Relaxed surfaces of TiP2O6F2 (P-3m1)

Miller indices refer to the conventional cell with roughly a = 5.3 Å, c = 6.6 Å. A slab's termination, or an adsorbate's site, needn't be the most stable one. Unless it was free, the lattice is the bulk crystal's, which may come from another functional.

A (0001) slab (4 F, 12 O, 4 P and 2 Ti atoms), relaxed in r2SCAN+D4:
22
Lattice="5.2363 0 0 -2.6181 4.5347 0 0 0 26.706" pbc="T T F"
F 2.618 1.512 7.348
P 2.618 1.512 8.887
O 1.36 0.785 9.292
O 3.877 0.785 9.292
O 2.618 2.965 9.292
Ti 0 0 10.412
O 0 1.569 11.53
O -1.259 3.75 11.53
O 1.259 3.75 11.53
P 0 3.023 11.927
F 2.618 1.512 13.233
F 0 3.023 13.473
P 2.618 1.512 14.779
O 1.359 0.785 15.176
O 3.877 0.785 15.176
O 2.618 2.965 15.176
Ti 0 0 16.294
O 0 1.57 17.414
O -1.258 3.75 17.414
O 1.258 3.75 17.414
P 0 3.023 17.819
F 0 3.023 19.358
